Relaxed structures from a DFT study of these cases:
- a full inhibitor layer of benzenethiol (bound by PhSH → C6H5* + S* + ½ H2) on bare Mo(110)
- an inhibitor layer of benzenethiol (bound by PhSH → C6H5* + S* + ½ H2) on bare Mo(110)

They can include metastable forms and reference structures, such as a clean host or a free molecule. Learned potentials proposed many of the starting structures, and made any amorphous part.

A slab (C30H25Mo88S5), relaxed in r2SCAN+rVV10 with the first 44 atoms held:
148
Lattice="12.9631 0 0 -6.1003 11.8623 0 0 0 25" pbc="T T F"
Mo 6.482 0 6
Mo 9.15 0.539 6
Mo 11.819 1.078 6
Mo 1.525 1.618 6
Mo 4.194 2.157 6
Mo 6.863 2.696 6
Mo 9.532 3.235 6
Mo -0.762 3.774 6
Mo 1.906 4.314 6
Mo 4.575 4.853 6
Mo 7.244 5.392 6
Mo -3.05 5.931 6
Mo -0.381 6.47 6
Mo 2.288 7.01 6
Mo 4.957 7.549 6
Mo 7.625 8.088 6
Mo -2.669 8.627 6
Mo 0 9.166 6
Mo 2.669 9.706 6
Mo 5.338 10.245 6
Mo -4.957 10.784 6
Mo -2.288 11.323 6
Mo 0 0 8.223
Mo 2.669 0.539 8.223
Mo 5.338 1.078 8.223
Mo 8.007 1.618 8.223
Mo 10.676 2.157 8.223
Mo 0.381 2.696 8.223
Mo 3.05 3.235 8.223
Mo 5.719 3.774 8.223
Mo 8.388 4.314 8.223
Mo -1.906 4.853 8.223
Mo 0.763 5.392 8.223
Mo 3.431 5.931 8.223
Mo 6.1 6.47 8.223
Mo 8.769 7.01 8.223
Mo -1.525 7.549 8.223
Mo 1.144 8.088 8.223
Mo 3.813 8.627 8.223
Mo 6.482 9.166 8.223
Mo -3.813 9.706 8.223
Mo -1.144 10.245 8.223
Mo 1.525 10.784 8.223
Mo 4.194 11.323 8.223
Mo 9.128 0.538 10.43
Mo 1.522 1.659 10.39
Mo 4.579 4.828 10.366
Mo 2.314 6.987 10.404
Mo -0.005 9.165 10.374
Mo 5.333 10.249 10.434
Mo -2.325 11.352 10.406
Mo 6.489 0.007 10.501
Mo 11.814 1.084 10.476
Mo 4.204 2.151 10.456
Mo 6.843 2.707 10.452
Mo 9.526 3.249 10.507
Mo -0.741 3.783 10.463
Mo 1.89 4.319 10.452
Mo 7.26 5.398 10.488
Mo -3.032 5.96 10.451
Mo -0.388 6.47 10.52
Mo 4.986 7.553 10.473
Mo 7.64 8.118 10.453
Mo -2.682 8.635 10.518
Mo 2.682 9.703 10.504
Mo -4.985 10.786 10.496
Mo 2.622 0.624 12.54
Mo 3.494 5.882 12.504
Mo -0.011 0.029 12.608
Mo 10.712 2.209 12.618
Mo 0.392 2.778 12.622
Mo 5.707 3.791 12.582
Mo 6.117 6.418 12.595
Mo 1.129 8.114 12.598
Mo -1.118 10.263 12.597
Mo 4.165 11.434 12.643
Mo 5.304 1.043 12.678
Mo 8.028 1.597 12.687
Mo 8.422 4.314 12.657
Mo -1.97 4.958 12.709
Mo 0.886 5.42 12.717
Mo 8.707 7.086 12.696
Mo -1.422 7.587 12.745
Mo 3.805 8.553 12.709
Mo 6.34 9.162 12.715
Mo -3.753 9.768 12.706
Mo 1.502 10.735 12.708
Mo 3.087 3.221 12.752
C -1.218 3.479 14.186
C 7.122 7.72 14.214
C 5.664 10.855 14.206
C 9.426 5.639 14.267
S 2.409 6.972 14.316
H -4.782 9.656 14.3
H 3.803 9.654 14.267
S -2.426 11.305 14.313
S 6.48 2.42 14.357
H -2.271 7.429 14.437
S -0.03 9.137 14.399
S 8.721 0.096 14.452
H 0.232 5.116 14.506
C 8.317 8.52 14.534
C 0.084 3.987 14.613
C -2.255 6.287 14.594
C 4.933 9.64 14.567
H 10.038 2.292 14.874
C 3.415 3.265 14.935
H 0.2 0.492 14.967
C 11.078 2.576 15.068
H 4.33 5.197 15.079
H 5.611 6.436 15.115
H 7.844 4.42 15.154
C 6.516 11.428 15.191
H 2.464 1.366 15.329
C 8.843 4.829 15.29
C 6.563 6.939 15.271
C 4.014 4.327 15.637
C 3.013 2.193 15.758
C 0.556 3.632 15.91
C -1.689 6.086 15.9
C -4.112 8.443 15.869
C 4.979 9.215 15.936
H -3.289 9.105 16.124
H -0.814 6.669 16.17
C 11.636 2.164 16.261
H 1.415 4.159 16.306
H 4.294 8.435 16.251
C 6.648 10.888 16.448
C 9.481 4.584 16.482
C 7.172 6.828 16.493
C -0.105 2.706 16.685
C -2.267 5.233 16.795
C 8.323 7.592 16.794
C 5.83 9.804 16.83
H 11.087 1.478 16.895
C 4.211 4.331 17.013
C 3.253 2.149 17.128
H 9.009 3.935 17.212
H -5.646 11.349 17.166
H 6.737 6.19 17.254
H 4.649 5.202 17.489
H 2.945 1.274 17.693
H 0.299 2.445 17.656
C 3.852 3.223 17.772
H -1.812 5.081 17.767
H 8.763 7.53 17.782
H 5.866 9.443 17.851
H 4.028 3.201 18.842

A slab (C12H10Mo88S2), relaxed in r2SCAN+rVV10 with the first 44 atoms held:
112
Lattice="12.9631 0 0 -6.1003 11.8623 0 0 0 25" pbc="T T F"
Mo 6.482 0 6
Mo 9.15 0.539 6
Mo 11.819 1.078 6
Mo 1.525 1.618 6
Mo 4.194 2.157 6
Mo 6.863 2.696 6
Mo 9.532 3.235 6
Mo -0.762 3.774 6
Mo 1.906 4.314 6
Mo 4.575 4.853 6
Mo 7.244 5.392 6
Mo -3.05 5.931 6
Mo -0.381 6.47 6
Mo 2.288 7.01 6
Mo 4.957 7.549 6
Mo 7.625 8.088 6
Mo -2.669 8.627 6
Mo 0 9.166 6
Mo 2.669 9.706 6
Mo 5.338 10.245 6
Mo -4.957 10.784 6
Mo -2.288 11.323 6
Mo 0 0 8.223
Mo 2.669 0.539 8.223
Mo 5.338 1.078 8.223
Mo 8.007 1.618 8.223
Mo 10.676 2.157 8.223
Mo 0.381 2.696 8.223
Mo 3.05 3.235 8.223
Mo 5.719 3.774 8.223
Mo 8.388 4.314 8.223
Mo -1.906 4.853 8.223
Mo 0.763 5.392 8.223
Mo 3.431 5.931 8.223
Mo 6.1 6.47 8.223
Mo 8.769 7.01 8.223
Mo -1.525 7.549 8.223
Mo 1.144 8.088 8.223
Mo 3.813 8.627 8.223
Mo 6.482 9.166 8.223
Mo -3.813 9.706 8.223
Mo -1.144 10.245 8.223
Mo 1.525 10.784 8.223
Mo 4.194 11.323 8.223
Mo 4.195 2.168 10.446
Mo 6.84 2.703 10.44
Mo 9.491 3.239 10.432
Mo 1.882 4.323 10.439
Mo -3.027 5.932 10.443
Mo 5.353 10.245 10.431
Mo -4.942 10.786 10.407
Mo -2.277 11.314 10.447
Mo 9.151 0.544 10.508
Mo 11.81 1.071 10.482
Mo 1.521 1.626 10.468
Mo -0.774 3.757 10.469
Mo 4.563 4.849 10.452
Mo 7.251 5.423 10.458
Mo -0.366 6.476 10.454
Mo 2.295 7.015 10.451
Mo 4.957 7.544 10.471
Mo 7.63 8.099 10.476
Mo -2.68 8.605 10.491
Mo -0.006 9.162 10.451
Mo 2.692 9.708 10.478
Mo 0.395 11.858 10.451
Mo -1.882 4.824 12.536
Mo 5.273 1.086 12.627
Mo 8.041 1.636 12.647
Mo 3.019 3.232 12.627
Mo 8.384 4.261 12.578
Mo 0.759 5.418 12.562
Mo 3.439 5.926 12.584
Mo 6.03 6.491 12.646
Mo -1.496 7.609 12.638
Mo 1.152 8.084 12.608
Mo 3.795 8.634 12.588
Mo 6.513 9.117 12.65
Mo -1.117 10.257 12.596
Mo 1.461 10.73 12.628
Mo -6.091 11.845 12.568
Mo 10.652 2.229 12.654
Mo 0.389 2.719 12.667
Mo 5.798 3.84 12.669
Mo 8.879 6.883 12.732
Mo -3.839 9.81 12.692
Mo 4.248 11.245 12.708
Mo 2.672 0.493 12.753
C 7.273 7.685 14.158
C 4.864 2.856 14.307
S 8.689 0.059 14.379
S 12.109 1.351 14.36
C 7.847 9.042 14.537
C -3.011 7.757 14.612
C 5.272 1.521 14.77
C 3.537 3.275 14.779
C 7.855 6.519 14.796
C -3.682 9.067 14.776
C 4.268 0.529 14.939
H -1.934 7.75 14.873
C 2.875 0.89 14.967
C 2.535 2.294 14.969
C 9.249 6.55 14.994
H 7.276 5.652 15.107
H 6.271 1.345 15.152
H 3.38 4.282 15.153
H 7.257 9.705 15.174
H -1.549 11.41 15.314
H 2.161 0.195 15.399
H 1.569 2.579 15.373
H 9.782 5.703 15.417
H -3.304 9.741 15.543
